Relaxed surfaces of Sc4Zr3Pt8 (Pm-3m)

Miller indices refer to the conventional cell with roughly a = 6.5 Å. A slab's termination, or an adsorbate's site, needn't be the most stable one. Unless it was free, the lattice is the bulk crystal's, which may come from another functional.

A (110) slab (24 Pt, 12 Sc and 9 Zr atoms), relaxed in r2SCAN with the first 15 atoms held:
45
Lattice="6.5634 0 0 0 9.282 0 0 0 26.6343" pbc="T T F"
Sc 3.282 0 12.141
Pt 1.663 2.352 12.141
Pt 4.9 2.352 12.141
Zr 0 4.641 12.141
Sc 3.282 4.641 12.141
Pt 1.663 6.93 12.141
Pt 4.9 6.93 12.141
Pt 1.663 4.641 14.43
Pt 4.9 4.641 14.43
Pt 1.663 0 14.493
Pt 4.9 0 14.493
Sc 0 2.32 14.461
Zr 3.282 2.32 14.461
Sc 0 6.961 14.461
Zr 3.282 6.961 14.461
Sc 3.282 4.641 7.447
Sc 3.282 0 7.543
Zr 0 0 7.625
Pt 1.715 2.225 7.691
Pt 4.848 2.225 7.691
Pt 1.715 7.057 7.691
Pt 4.848 7.057 7.691
Zr 3.282 2.226 9.834
Sc 0 2.44 9.768
Pt 1.787 4.641 9.815
Pt 4.777 4.641 9.815
Sc 0 6.842 9.768
Zr 3.282 7.056 9.834
Pt 1.44 0 10.004
Pt 5.123 0 10.004
Sc 3.282 4.641 16.682
Zr 0 0 16.809
Sc 3.282 0 16.777
Pt 1.666 2.29 16.81
Pt 4.897 2.29 16.81
Pt 1.666 6.992 16.81
Pt 4.897 6.992 16.81
Pt 1.513 4.641 18.711
Pt 5.05 4.641 18.711
Pt 1.724 0 18.932
Pt 4.84 0 18.932
Sc 0 2.358 19.097
Zr 3.282 2.508 19.069
Zr 3.282 6.774 19.069
Sc 0 6.924 19.097

A (111) slab (24 Pt, 12 Sc and 9 Zr atoms), relaxed in r2SCAN with the first 15 atoms held:
45
Lattice="9.282 0 0 4.641 8.0384 0 0 0 25.4597" pbc="T T F"
Zr 9.282 2.679 11.289
Zr 6.961 6.699 11.289
Zr 11.602 6.699 11.289
Pt 0 0 12.198
Pt 6.993 4.038 12.25
Pt 11.571 4.038 12.25
Pt 9.282 8.002 12.25
Sc 2.32 1.34 13.184
Sc 6.961 1.34 13.184
Sc 4.641 5.359 13.184
Sc 9.282 5.359 13.184
Pt 9.282 2.716 14.118
Pt 6.993 6.68 14.118
Pt 11.571 6.68 14.118
Pt 4.641 2.679 14.17
Zr 2.376 1.372 7.659
Zr 6.906 1.372 7.659
Zr 4.641 5.295 7.659
Pt 4.641 2.679 8.443
Pt 9.282 2.452 8.555
Pt 6.764 6.813 8.555
Pt 11.8 6.813 8.555
Sc 7.064 4.078 9.309
Sc 11.5 4.078 9.309
Sc 9.282 7.92 9.309
Sc 0 0 9.501
Pt 2.495 1.441 10.296
Pt 6.787 1.441 10.296
Pt 4.641 5.157 10.296
Pt 9.282 5.359 10.455
Zr 4.641 -0.001 15.102
Zr 2.32 4.019 15.102
Zr 6.962 4.019 15.102
Pt 0 0 15.724
Pt 2.389 1.379 15.834
Pt 6.893 1.379 15.834
Pt 4.641 5.28 15.834
Pt 9.282 5.359 15.961
Sc 9.282 2.505 16.963
Sc 6.81 6.786 16.963
Sc 11.754 6.786 16.963
Sc 4.641 2.679 17.14
Pt 7.029 4.058 17.611
Pt 11.535 4.058 17.611
Pt 9.282 7.96 17.611

A (211) slab (32 Pt, 16 Sc and 12 Zr atoms), relaxed in r2SCAN with the first 30 atoms held:
60
Lattice="9.282 0 0 0 11.3681 0 0 0 24.4333" pbc="T T F"
Sc 0 1.895 10.216
Sc 4.641 1.895 10.216
Pt 0 4.698 10.216
Pt 4.641 4.75 10.179
Zr 4.641 7.579 10.216
Pt 0 10.46 10.216
Pt 4.641 10.408 10.253
Pt 2.289 2.829 11.538
Pt 6.993 2.829 11.538
Zr 2.32 0 11.556
Zr 6.961 0 11.556
Sc 2.32 5.684 11.556
Sc 6.961 5.684 11.556
Pt 2.352 8.539 11.574
Pt 6.93 8.539 11.574
Pt 4.641 0.908 12.896
Pt 0 0.96 12.859
Zr 0 3.789 12.896
Pt 0 6.618 12.933
Pt 4.641 6.67 12.896
Sc 0 9.473 12.896
Sc 4.641 9.473 12.896
Sc 2.32 1.895 14.235
Sc 6.961 1.895 14.235
Zr 2.32 7.579 14.235
Zr 6.961 7.579 14.235
Pt 2.352 10.408 14.217
Pt 6.93 10.408 14.217
Pt 2.289 4.75 14.254
Pt 6.993 4.75 14.254
Zr 0 -0.001 7.593
Sc 4.641 5.665 7.629
Pt 0 2.881 7.749
Pt 4.641 2.891 7.741
Sc 0 5.928 7.714
Pt 4.641 8.343 7.791
Pt 0 8.671 7.916
Zr 2.314 3.696 8.803
Zr 6.968 3.696 8.803
Sc 2.351 9.371 8.786
Sc 6.931 9.371 8.786
Pt 2.184 0.826 8.973
Pt 7.098 0.826 8.973
Pt 2.317 6.436 8.95
Pt 6.965 6.436 8.95
Pt 4.641 3.241 15.203
Pt 0 8.551 15.475
Pt 0 3.016 15.624
Pt 4.641 8.913 15.576
Sc 0 5.725 15.685
Sc 4.641 5.935 15.708
Zr 4.641 0.376 15.824
Pt 2.157 0.941 16.627
Pt 7.125 0.941 16.627
Pt 2.309 6.611 16.709
Pt 6.973 6.611 16.709
Zr 2.473 3.67 16.759
Zr 6.809 3.67 16.759
Sc 2.211 9.546 16.801
Sc 7.071 9.546 16.801

A (321) slab (48 Pt, 24 Sc and 18 Zr atoms), relaxed in r2SCAN with the first 30 atoms held:
90
Lattice="11.3681 0 0 3.7894 14.1785 0 0 0 24.7079" pbc="T T F"
Pt 6.618 5.036 11.008
Zr 3.789 5.064 11.032
Sc 9.473 5.064 11.032
Sc 5.684 12.153 11.032
Pt 8.487 12.153 11.032
Pt 14.249 12.153 11.032
Pt 12.328 5.092 11.056
Sc 1.895 2.532 11.909
Pt 4.75 2.539 11.873
Zr 7.579 2.532 11.909
Pt 10.408 2.525 11.946
Zr 3.789 9.621 11.909
Sc 9.473 9.621 11.909
Pt 12.328 9.586 11.921
Pt 6.618 9.656 11.897
Zr 0 0 12.786
Sc 5.684 0 12.786
Pt 8.539 0.028 12.811
Sc 1.895 7.089 12.786
Pt 4.698 7.089 12.786
Pt 10.46 7.089 12.786
Pt 6.618 14.151 12.762
Pt 4.75 11.654 13.627
Pt 8.539 4.523 13.676
Pt 2.829 4.592 13.651
Sc 5.684 4.557 13.664
Zr 11.368 4.557 13.664
Zr 7.579 11.647 13.664
Pt 10.408 11.64 13.7
Sc 13.263 11.647 13.664
Sc 2.018 1.146 7.628
Pt 6.829 8.068 7.582
Pt 4.967 0.754 7.745
Zr 7.833 0.834 7.68
Sc 9.517 8.089 7.682
Pt 10.614 1.078 7.789
Pt 12.243 7.925 7.823
Sc 1.806 5.423 8.395
Zr 3.717 12.795 8.389
Zr 7.544 5.625 8.481
Sc 9.64 12.533 8.511
Pt 4.685 5.502 8.604
Pt 10.287 5.657 8.581
Pt 6.609 12.72 8.571
Pt 12.328 12.743 8.939
Sc 5.621 3.002 9.136
Sc 13.169 10.118 9.147
Pt 8.314 3.038 9.244
Zr 7.481 10.111 9.184
Pt 2.844 2.999 9.399
Pt 10.252 10.066 9.391
Pt 4.652 10.297 9.409
Sc 5.585 7.649 9.994
Pt 1.136 0.469 10.125
Zr 3.907 0.486 10.158
Pt 6.808 0.492 10.239
Sc 9.662 0.688 10.196
Pt 2.787 7.556 10.218
Zr 11.318 7.575 10.177
Pt 8.335 7.486 10.479
Pt 8.539 8.945 14.42
Sc 5.7 9.062 14.421
Pt 0.733 2.049 14.538
Pt 6.48 2.026 14.503
Sc 9.34 2.007 14.489
Pt 2.796 9.043 14.493
Zr 11.338 9.093 14.543
Pt 7.001 6.61 15.067
Pt 8.659 13.632 15.309
Pt 14.303 13.766 15.316
Pt 12.616 6.661 15.383
Sc 5.766 13.619 15.54
Zr 11.432 13.667 15.527
Zr 4.129 6.53 15.637
Sc 9.723 6.484 15.648
Pt 4.523 3.818 15.929
Pt 10.283 3.854 16.126
Pt 6.705 10.943 16.055
Pt 12.221 11.073 16.082
Zr 7.305 4.151 16.24
Sc 1.775 4.154 16.345
Sc 9.419 11.129 16.28
Pt 2.557 1.691 16.744
Pt 4.706 8.787 16.839
Pt 8.3 1.692 16.912
Zr 7.472 8.463 16.936
Sc 5.307 1.485 16.973
Pt 10.322 8.696 16.987
Zr 11.206 1.492 17.085
Sc 13.339 8.734 17.074
